Relaxed structures: Bi2Te2Se on PtSeTe

In the stack, the two sheets are strained by up to about 3% to share a cell.

The stack (Bi6Pt4Se7Te10), relaxed in r2SCAN+rVV10:
27
Lattice="7.5469 0 0 -3.7734 6.5358 0 0 0 27.6463" pbc="T T F"
Se 0.01 2.177 6.965
Se 3.775 2.179 6.969
Se -1.891 5.441 6.967
Se 1.88 5.453 6.967
Pt 3.765 0 8.309
Pt 7.545 0 8.305
Pt -1.877 3.26 8.305
Pt 1.888 3.274 8.306
Te 3.792 4.352 9.746
Te 1.877 1.101 9.757
Te 5.65 1.078 9.763
Te 0.002 4.361 9.772
Te 2.842 0.153 13.443
Te -0.939 2.363 13.435
Te 2.799 4.529 13.454
Bi 0.308 0.173 15.188
Bi 4.086 2.346 15.185
Bi 0.309 4.527 15.187
Se 5.35 0.179 17.019
Se 1.574 2.337 17.022
Se -2.22 4.53 17.022
Bi 2.824 0.171 18.869
Bi -0.949 2.349 18.87
Bi 2.828 4.527 18.868
Te 0.309 0.17 20.601
Te 4.083 2.349 20.602
Te 0.31 4.527 20.602
